Relaxed surfaces of Sb2Te3 (R-3m)

Miller indices refer to the conventional cell with roughly a = 4.3 Å, c = 30.9 Å. A slab's termination, or an adsorbate's site, needn't be the most stable one. Unless it was free, the lattice is the bulk crystal's, which may come from another functional.

A (0001) slab (6 Sb and 9 Te atoms), relaxed in r2SCAN+rVV10 with the first 5 atoms held:
15
Lattice="4.2894 0 0 -2.1447 3.7147 0 0 0 42.3459" pbc="T T F"
Te 0 2.476 17.493
Sb 0 0 19.192
Te 2.145 1.238 21.173
Sb 0 2.476 23.153
Te 0 0 24.853
Te 0 0 7.16
Sb 2.145 1.238 8.843
Te 0 2.476 10.824
Sb 0 0 12.792
Te 2.145 1.238 14.494
Te 2.145 1.238 27.852
Sb 0 2.476 29.554
Te 0 0 31.522
Sb 2.145 1.238 33.503
Te 0 2.476 35.186
